Relaxed structures from a DFT study of interstitial H in amorphous InGaZnO4

They can include metastable forms and reference structures, such as a clean host or a free molecule. Learned potentials proposed many of the starting structures, and made any amorphous part.

A periodic cell (24 Ga, 1 H, 24 In, 96 O and 24 Zn atoms, charge -1), relaxed in HSE06:
169
Lattice="12.9318 0 0 0 12.9318 0 0 0 12.9318" pbc="T T T"
O 11.1 1.693 0.086
O 10.575 7.963 0.08
In 7.756 3.533 0.156
O 4.413 8.745 0.242
Zn 2.66 9.64 0.215
Zn 11.019 6.114 0.261
O 0.062 6.269 0.304
In 6.339 7.17 0.401
O 1.786 11.652 0.487
O 2.402 1.429 0.617
O 7.862 1.435 0.584
O 7.737 5.588 0.716
Ga 1.485 3.007 0.84
Ga 3.234 5.457 0.787
O 4.988 0.978 0.884
O 0.996 9.119 0.975
Ga 0.174 10.8 1.043
In 5.61 10.222 1.092
O 4.892 5.868 1.342
In 11.033 3.357 1.428
Ga 0.515 7.485 1.606
Ga 8.655 11.621 1.552
Zn 2.734 12.792 1.78
O 0.029 2.727 1.936
O 2.33 4.25 1.95
Zn 10.477 8.633 1.866
O 6.747 8.653 1.915
O 6.817 11.812 1.889
O 8.966 3.388 1.961
O 10.843 5.387 2.144
O 4.079 11.292 2.322
O 1.913 6.633 2.448
O 9.497 10.207 2.379
In 8.735 5.47 2.54
O 9.598 12.887 2.511
In 8.428 1.568 2.801
O 12.536 11.029 2.752
O 12.185 8.038 2.872
In 5.311 0.125 2.957
Zn 5.299 5.4 3.101
O 9.376 7.458 3.129
O 6.457 1.806 3.295
O 3.119 0.765 3.421
Ga 1.447 4.94 3.44
In 7.988 8.99 3.539
Zn 10.819 11.67 3.476
Ga 12.894 2.304 3.761
O 11.11 2.718 3.771
O 7.092 5.056 3.793
O 2.341 9.084 3.759
Zn 0.341 9.566 3.821
Ga 2.86 7.367 3.87
Ga 3.61 10.452 3.926
Zn 3.249 2.613 3.978
In 11.112 6.518 4.057
O 4.623 6.985 4.062
O 1.454 3.251 4.266
O 4.539 3.948 4.265
O 12.817 5.388 4.39
O 5.206 9.74 4.411
O 0.26 0.7 4.583
In 6.451 3.204 4.827
O 9.457 5.146 4.794
O 2.337 5.858 4.92
Ga 1.994 0.235 5.02
O 8.556 2.294 4.998
O 8.186 10.371 5.009
O 2.55 11.434 5.032
O 5.394 12.502 4.992
Ga 10.073 3.386 5.099
O 7.209 7.634 5.179
Ga 5.412 8.194 5.369
O 10.681 11.966 5.362
Ga 7.688 5.824 5.51
Zn 6.446 10.999 5.621
Zn 4.222 5.546 5.737
O 0.152 9.533 5.713
O 3.072 1.488 5.917
Ga 0.806 5.459 6.036
O 11.246 6.985 6.108
Zn 12.123 12.866 6.215
O 6.236 4.849 6.288
Ga 9.377 11.124 6.4
Zn 1.544 10.638 6.539
Zn 8.109 1.246 6.609
O 4.368 7.368 6.632
In 4.848 0.611 6.663
O 6.297 2.148 6.684
Ga 12.529 8.151 6.731
O 10.657 3.557 6.801
O 7.801 12.238 6.806
O 0.712 3.846 6.886
O 1.036 12.556 6.911
O 6.023 9.464 6.963
O 8.424 6.332 7.171
O 0.895 6.835 7.214
In 7.853 8.406 7.217
O 9.592 9.409 7.169
O 3.53 4.579 7.322
In 2.414 2.801 7.362
In 10.278 5.525 7.473
O 11.824 1.022 8.034
In 5.406 3.764 7.962
O 2.517 9.946 8.009
In 4.257 8.836 8.086
O 10.218 11.675 8.113
In 12.2 3.19 8.278
O 4.194 2.004 8.364
O 5.19 12.457 8.383
O 12.357 8.702 8.472
O 8.576 1.193 8.625
Zn 10.723 9.836 8.739
O 11.826 5.232 8.758
Zn 2.924 5.79 8.801
In 7.208 12.361 8.839
In 0.767 0.126 8.916
Ga 10.284 0.381 8.907
O 1.31 2.258 9.072
Zn 0.026 6.687 9.081
O 7.34 7.81 9.16
O 9.274 4.692 9.273
Zn 7.901 5.993 9.44
O 3.083 7.563 9.369
O 6.609 4.196 9.599
In 1.253 9.435 9.585
O 0.142 11.224 9.671
Ga 4.49 0.758 9.751
Zn 7.554 2.411 9.916
O 3.946 4.434 9.894
O 5.089 9.352 10.003
O 7.697 10.758 9.952
O 3.067 12.423 10.136
O 11.346 2.734 10.17
O 1.329 5.371 10.188
Ga 6.885 9.145 10.347
O 6.326 0.808 10.475
O 10.209 9.436 10.619
In 2.245 3.473 10.688
Ga 10.074 3.985 10.731
O 10.283 12.814 10.708
O 0.236 7.891 10.826
Zn 4.13 10.886 10.792
Ga 5.371 4.673 11.006
H 9.001 6.451 11.006
O 0.271 0.578 11.107
Zn 9.247 11.037 11.121
Zn 11.998 11.9 11.148
O 3.611 1.748 11.172
In 3.961 7.865 11.236
O 2.616 9.659 11.203
O 8.73 2.797 11.37
O 5.531 6.432 11.467
Ga 12.227 2.092 11.646
Zn 9.149 7.943 11.592
Ga 1.029 6.441 11.675
Zn 11.767 8.947 11.752
In 2.162 0.183 11.877
O 7.365 8.649 12.049
O 0.679 3.213 12.109
Zn 9.46 0.955 12.316
O 5.822 3.41 12.282
O 5.297 11.393 12.278
O 10.621 4.454 12.419
O 2.653 6.687 12.473
In 6.528 0.077 12.617
O 3.217 3.889 12.636
O 11.916 10.719 12.625
O 8.563 11.954 12.673
Ga 4.306 2.359 12.827

A periodic cell (24 Ga, 1 H, 24 In, 96 O and 24 Zn atoms, charge -1), relaxed in r2SCAN:
169
Lattice="12.9318 0 0 0 12.9318 0 0 0 12.9318" pbc="T T T"
O 11.168 1.713 0.034
O 10.528 7.836 0.018
In 8.015 3.61 0.078
O 4.414 8.73 0.222
Zn 2.667 9.641 0.206
O 0.069 6.203 0.347
Zn 11.068 6.029 0.412
In 6.327 7.172 0.402
O 8.008 1.463 0.462
O 1.757 11.643 0.476
O 2.398 1.398 0.653
Ga 3.205 5.472 0.706
O 7.731 5.618 0.776
O 5.084 1.053 0.86
Ga 1.425 2.921 0.872
O 0.97 9.12 0.883
Ga 0.144 10.794 1.032
In 5.591 10.256 1.064
O 4.844 5.897 1.339
Ga 8.686 11.605 1.526
In 11.01 3.254 1.591
Ga 0.559 7.484 1.551
O 2.306 4.22 1.849
Zn 10.434 8.597 1.776
O 6.837 11.864 1.847
Zn 2.621 12.761 1.821
O 6.769 8.706 1.862
O 0.018 2.65 2.031
O 8.945 3.353 2.092
O 10.86 5.337 2.272
O 4.072 11.32 2.283
O 1.99 6.635 2.358
O 9.545 10.201 2.361
O 9.632 12.878 2.499
In 8.727 5.453 2.602
In 8.404 1.518 2.829
O 12.208 8.069 2.793
O 12.583 11.046 2.765
In 5.279 0.153 2.92
Zn 5.31 5.373 3.067
O 9.372 7.471 3.091
O 6.452 1.801 3.33
O 3.094 0.761 3.408
Ga 1.492 4.948 3.351
In 7.986 8.992 3.52
Zn 10.833 11.62 3.462
O 2.384 9.088 3.65
Ga 2.933 7.375 3.786
Zn 0.377 9.55 3.794
Ga 12.922 2.348 3.888
O 7.074 5.051 3.851
Ga 3.645 10.451 3.891
Zn 3.281 2.595 3.987
O 11.14 2.754 3.956
In 11.16 6.558 3.993
O 4.692 6.995 4.028
O 1.513 3.299 4.302
O 4.543 3.948 4.251
O 12.858 5.371 4.308
O 5.256 9.74 4.351
O 0.272 0.708 4.639
O 2.384 5.866 4.832
In 6.443 3.206 4.877
O 9.456 5.203 4.86
Ga 2.01 0.217 5.026
O 8.177 10.417 4.952
O 2.578 11.418 5.005
O 5.363 12.503 4.971
O 8.564 2.324 5.082
Ga 10.05 3.459 5.241
O 7.241 7.622 5.226
Ga 5.423 8.202 5.356
O 10.711 11.91 5.35
Ga 7.687 5.798 5.574
Zn 6.436 11.02 5.595
Zn 4.215 5.554 5.736
O 0.308 9.487 5.694
O 3.079 1.496 5.89
Ga 0.857 5.385 5.929
O 11.364 7.118 5.963
Zn 12.153 12.785 6.22
O 6.163 4.892 6.341
Ga 9.359 11.095 6.353
Zn 1.624 10.629 6.534
Zn 8.084 1.241 6.639
O 4.315 7.403 6.59
In 4.851 0.608 6.671
O 6.28 2.161 6.73
Ga 12.721 8.098 6.724
O 7.777 12.221 6.791
O 0.582 3.81 6.865
O 6.011 9.489 6.931
O 1.072 12.534 6.908
O 10.587 3.74 6.992
O 9.592 9.363 7.104
O 0.958 6.689 7.192
In 7.834 8.4 7.225
In 2.354 2.787 7.332
O 3.36 4.62 7.282
O 8.449 6.229 7.267
In 10.525 5.872 7.502
O 11.797 0.92 8.034
In 5.28 3.825 8.021
O 2.561 10.024 8.046
In 4.266 8.838 8.089
O 10.173 11.611 8.083
In 12.161 2.983 8.212
O 4.141 1.978 8.352
O 12.367 8.729 8.42
O 5.176 12.422 8.403
Zn 2.4 5.969 8.525
O 8.587 1.159 8.615
Zn 10.702 9.822 8.686
In 7.21 12.307 8.847
Ga 10.253 0.293 8.894
In 0.933 0.017 8.955
O 1.289 2.206 9.052
O 7.261 7.775 9.114
Zn 7.799 5.906 9.186
O 2.963 7.61 9.328
Zn 11.882 7.045 9.424
O 6.768 4.222 9.493
In 1.284 9.35 9.587
Ga 4.499 0.75 9.739
O 0.146 11.166 9.694
O 4.121 4.404 9.806
Zn 7.567 2.376 9.934
O 7.721 10.685 9.948
O 5.081 9.326 10.025
O 1.342 5.232 10.082
O 2.998 12.445 10.091
O 11.42 3.046 10.168
Ga 6.882 9.079 10.35
O 6.363 0.802 10.444
H 12.464 4.936 10.394
O 9.176 5.878 10.54
O 10.226 9.286 10.546
In 2.394 3.499 10.649
O 10.285 12.771 10.697
O 11.849 5.562 10.823
Zn 4.114 10.888 10.764
O 0.17 7.945 10.852
Ga 10.188 4.353 10.958
Ga 5.489 4.693 10.973
O 0.264 0.588 11.082
Zn 9.267 10.879 11.149
Zn 12.02 11.89 11.146
O 3.684 1.726 11.19
O 8.877 2.942 11.17
In 3.888 7.808 11.204
O 2.626 9.678 11.207
O 5.514 6.446 11.463
Zn 9.18 7.621 11.461
Ga 12.271 2.148 11.582
Ga 0.845 6.33 11.567
Zn 11.73 8.959 11.831
In 2.177 0.215 11.895
O 7.495 8.471 11.969
O 0.756 3.222 12.105
Zn 9.547 0.952 12.235
O 6.036 3.401 12.182
O 5.292 11.43 12.233
O 2.529 6.631 12.36
O 3.415 3.938 12.542
In 6.597 0.088 12.597
O 8.582 11.87 12.642
O 11.816 10.74 12.658
Ga 4.487 2.439 12.778
O 10.284 4.373 12.808

A periodic cell (24 Ga, 1 H, 24 In, 96 O and 24 Zn atoms, charge -1), relaxed in HSE06:
169
Lattice="12.9318 0 0 0 12.9318 0 0 0 12.9318" pbc="T T T"
O 11.165 1.729 0.018
O 10.525 7.841 0.019
In 8.018 3.612 0.066
O 4.423 8.739 0.21
Zn 2.666 9.632 0.192
O 0.078 6.236 0.345
Zn 11.084 6.035 0.408
In 6.326 7.169 0.4
O 7.995 1.47 0.451
O 1.765 11.656 0.466
O 2.384 1.4 0.648
Ga 3.215 5.469 0.695
O 7.719 5.607 0.785
O 5.08 1.059 0.862
Ga 1.421 2.925 0.868
O 0.991 9.134 0.924
Ga 0.162 10.804 1.032
In 5.586 10.253 1.072
O 4.839 5.911 1.347
Ga 8.668 11.603 1.535
In 11.009 3.266 1.577
Ga 0.562 7.497 1.565
O 2.272 4.249 1.828
Zn 10.425 8.593 1.782
O 6.826 11.861 1.847
Zn 2.652 12.772 1.807
O 6.764 8.708 1.863
O 0.004 2.65 2.015
O 8.951 3.349 2.075
O 10.849 5.339 2.271
O 4.082 11.318 2.3
O 1.973 6.647 2.389
O 9.525 10.198 2.355
O 9.607 12.883 2.496
In 8.726 5.447 2.596
In 8.399 1.53 2.812
O 12.197 8.065 2.794
O 12.575 11.046 2.756
In 5.286 0.144 2.938
Zn 5.31 5.378 3.075
O 9.361 7.462 3.093
O 6.465 1.777 3.347
Ga 1.483 4.959 3.349
O 3.111 0.762 3.414
In 7.984 8.981 3.518
Zn 10.824 11.629 3.452
O 2.386 9.084 3.68
O 7.083 5.042 3.847
Ga 2.924 7.371 3.81
Zn 0.37 9.554 3.797
Ga 12.915 2.343 3.869
Ga 3.638 10.45 3.903
Zn 3.271 2.598 4.004
O 11.141 2.757 3.951
In 11.157 6.554 3.988
O 4.679 6.985 4.048
O 4.556 3.935 4.246
O 1.499 3.3 4.275
O 12.854 5.375 4.312
O 5.237 9.732 4.372
O 0.278 0.715 4.638
O 2.377 5.853 4.841
In 6.447 3.204 4.87
O 9.454 5.199 4.854
O 8.169 10.4 4.945
Ga 2.01 0.221 5.022
O 2.574 11.426 5.008
O 5.363 12.501 4.984
O 8.565 2.328 5.083
Ga 10.05 3.459 5.233
O 7.233 7.613 5.228
O 10.702 11.904 5.344
Ga 5.42 8.197 5.367
Ga 7.687 5.793 5.568
Zn 6.432 11.005 5.6
Zn 4.215 5.55 5.742
O 0.308 9.477 5.696
O 3.066 1.491 5.907
Ga 0.851 5.37 5.929
O 11.357 7.125 5.948
Zn 12.144 12.784 6.217
O 6.171 4.877 6.337
Ga 9.354 11.087 6.348
Zn 1.619 10.631 6.536
Zn 8.07 1.232 6.632
O 4.317 7.399 6.6
In 4.847 0.617 6.666
O 6.272 2.158 6.712
Ga 12.715 8.093 6.722
O 7.783 12.209 6.798
O 0.598 3.802 6.878
O 6.009 9.468 6.939
O 1.055 12.529 6.918
O 10.609 3.75 6.974
O 9.563 9.366 7.109
O 0.942 6.676 7.188
In 7.826 8.386 7.22
O 3.371 4.608 7.29
O 8.454 6.227 7.256
In 2.365 2.786 7.351
In 10.527 5.876 7.481
O 11.781 0.935 8.039
In 5.281 3.825 8.018
O 2.556 9.991 8.037
In 4.262 8.826 8.094
O 10.197 11.606 8.067
In 12.159 2.985 8.204
O 4.154 1.984 8.35
O 12.376 8.733 8.415
O 5.18 12.445 8.391
Zn 2.391 5.972 8.525
O 8.577 1.138 8.62
Zn 10.696 9.807 8.677
In 7.196 12.308 8.841
In 0.921 0.029 8.949
Ga 10.246 0.278 8.889
O 1.295 2.195 9.047
O 7.279 7.781 9.111
Zn 7.816 5.907 9.182
O 2.986 7.597 9.333
Zn 11.91 7.018 9.404
O 6.76 4.226 9.481
In 1.287 9.359 9.586
Ga 4.498 0.758 9.741
O 0.181 11.18 9.698
O 4.124 4.387 9.811
Zn 7.57 2.37 9.944
O 5.084 9.319 10.018
O 7.699 10.701 9.953
O 1.354 5.233 10.098
O 3.021 12.45 10.118
O 11.433 3.07 10.16
Ga 6.882 9.079 10.342
H 12.477 4.928 10.43
O 6.353 0.799 10.453
O 9.197 5.889 10.529
O 10.219 9.303 10.547
In 2.402 3.509 10.663
O 10.29 12.758 10.69
O 11.871 5.566 10.841
O 0.18 7.955 10.842
Zn 4.126 10.879 10.784
Ga 10.194 4.366 10.958
Ga 5.494 4.693 10.963
O 0.265 0.598 11.076
Zn 9.253 10.898 11.137
Zn 12.033 11.892 11.141
O 3.678 1.737 11.189
O 8.871 2.978 11.163
In 3.895 7.804 11.202
O 2.634 9.663 11.198
O 5.505 6.439 11.473
Zn 9.182 7.634 11.456
Ga 12.271 2.156 11.568
Ga 0.854 6.349 11.568
Zn 11.721 8.96 11.822
In 2.168 0.232 11.891
O 7.483 8.459 11.959
O 0.763 3.212 12.098
O 6.039 3.412 12.178
Zn 9.557 0.91 12.274
O 5.31 11.425 12.253
O 2.538 6.634 12.362
In 6.587 0.09 12.609
O 3.419 3.931 12.553
O 11.85 10.739 12.65
O 8.587 11.888 12.653
Ga 4.499 2.441 12.765
O 10.291 4.382 12.805

A periodic cell (24 Ga, 24 In, 96 O and 24 Zn atoms), relaxed in r2SCAN:
168
Lattice="12.9318 0 0 0 12.9318 0 0 0 12.9318" pbc="T T T"
O 11.187 1.691 0.049
O 10.513 7.855 0.043
O 4.401 8.718 0.243
Zn 2.644 9.63 0.224
O 8.086 1.47 0.277
Zn 11.104 6.036 0.328
O 0.09 6.132 0.39
In 6.311 7.184 0.383
O 1.748 11.636 0.505
O 2.425 1.375 0.688
Ga 3.216 5.46 0.669
O 7.777 5.666 0.669
O 5.182 1.085 0.871
Ga 1.442 2.892 0.901
O 0.942 9.122 0.903
In 5.572 10.259 1.075
Ga 0.144 10.807 1.093
O 4.857 5.89 1.33
Ga 0.572 7.46 1.528
Ga 8.68 11.49 1.538
In 11.028 3.274 1.569
O 2.332 4.211 1.833
Zn 10.439 8.558 1.82
O 6.807 8.728 1.834
O 6.856 11.881 1.824
Zn 2.583 12.744 1.861
O 8.943 3.348 2.016
O 0.019 2.665 2.057
O 10.832 5.332 2.255
O 4.073 11.326 2.287
O 2.007 6.635 2.353
O 9.556 10.154 2.423
O 9.652 12.85 2.381
In 8.328 1.455 2.501
In 8.72 5.47 2.499
O 12.222 8.043 2.805
O 12.587 11.027 2.829
In 5.261 0.155 2.929
Zn 5.32 5.34 3.053
O 9.37 7.433 3.15
Ga 1.508 4.956 3.315
O 3.094 0.755 3.424
O 6.528 1.731 3.359
In 7.97 8.972 3.543
Zn 10.833 11.65 3.468
O 2.385 9.072 3.67
O 7.143 5.056 3.82
Ga 2.958 7.364 3.773
Zn 0.382 9.516 3.846
Ga 0.009 2.365 3.918
Ga 3.635 10.451 3.894
Zn 3.299 2.589 4.012
O 11.167 2.786 4.01
In 11.198 6.532 3.962
O 4.717 6.975 4.021
O 4.617 3.897 4.216
O 1.538 3.322 4.302
O 12.883 5.369 4.316
O 5.256 9.736 4.314
O 0.276 0.72 4.657
O 2.421 5.84 4.809
In 6.514 3.17 4.874
Ga 2.006 0.206 5.048
O 9.51 5.205 5.047
O 8.16 10.418 4.962
O 2.533 11.394 4.994
O 5.321 12.486 4.978
O 8.566 2.38 5.237
O 7.211 7.653 5.23
Ga 10.076 3.398 5.308
Ga 5.385 8.221 5.352
O 10.7 11.933 5.351
Ga 7.601 5.831 5.535
Zn 6.424 11.033 5.587
Zn 4.231 5.545 5.724
O 0.304 9.402 5.761
O 3.092 1.475 5.898
Ga 0.943 5.279 5.912
O 11.373 7.115 5.992
Zn 12.141 12.814 6.238
O 6.15 4.888 6.3
Ga 9.351 11.104 6.349
Zn 1.604 10.615 6.541
O 4.286 7.405 6.579
In 4.86 0.589 6.694
Zn 8.08 1.232 6.696
O 6.265 2.158 6.743
O 0.598 3.712 6.837
Ga 12.781 8.003 6.801
O 7.765 12.216 6.815
O 5.948 9.518 6.917
O 1.068 12.516 6.913
O 10.677 3.772 7.103
In 10.286 5.792 7.058
O 9.563 9.362 7.109
O 3.362 4.592 7.249
O 0.943 6.562 7.204
In 7.769 8.475 7.243
O 8.344 6.288 7.27
In 2.385 2.744 7.362
O 11.807 0.929 8.045
In 5.279 3.817 8.003
In 4.236 8.818 8.104
O 2.501 9.977 8.063
O 10.191 11.613 8.067
In 12.288 2.97 8.322
O 4.155 1.954 8.366
O 5.178 12.4 8.435
O 12.209 8.504 8.481
Zn 2.41 5.915 8.556
O 8.608 1.136 8.659
Zn 10.723 9.846 8.659
Ga 10.282 0.285 8.911
In 7.217 12.3 8.874
In 0.968 12.883 8.969
O 1.33 2.144 9.078
O 7.157 7.781 9.09
Zn 7.766 5.938 9.214
O 2.935 7.593 9.33
O 6.739 4.298 9.448
In 1.286 9.283 9.64
O 0.108 11.083 9.638
Ga 4.508 0.738 9.753
O 4.12 4.375 9.787
Zn 11.63 7.238 9.803
Zn 7.614 2.406 9.925
O 7.736 10.646 9.936
O 1.374 5.147 10.036
O 5.043 9.323 10.036
O 9.496 6.132 10.097
O 2.978 12.437 10.101
O 11.445 3.021 10.195
O 6.4 0.817 10.438
Ga 6.836 9.069 10.353
O 10.325 9.247 10.544
In 2.417 3.474 10.672
O 10.317 12.68 10.699
Zn 4.103 10.886 10.77
O 8.837 3.39 10.929
Ga 10.371 4.508 10.865
O 11.843 5.732 10.901
Ga 5.481 4.699 10.952
O 0.238 8.003 10.99
O 0.269 0.543 11.083
Zn 9.295 10.825 11.105
Zn 12.07 11.822 11.138
O 3.724 1.691 11.219
In 3.827 7.778 11.225
O 2.629 9.688 11.235
Zn 9.22 7.68 11.418
Ga 0.729 6.181 11.496
O 5.491 6.454 11.453
Ga 12.289 2.129 11.589
In 2.186 0.22 11.921
O 7.516 8.441 11.934
Zn 11.801 8.989 11.968
O 0.788 3.17 12.131
O 6.094 3.407 12.137
O 5.312 11.419 12.226
O 2.472 6.558 12.32
Zn 9.711 0.624 12.42
O 3.48 3.922 12.531
In 6.616 0.072 12.554
O 11.801 10.79 12.725
O 8.627 11.791 12.651
Ga 4.567 2.448 12.769
O 10.321 4.371 12.751
In 8.118 3.664 12.862
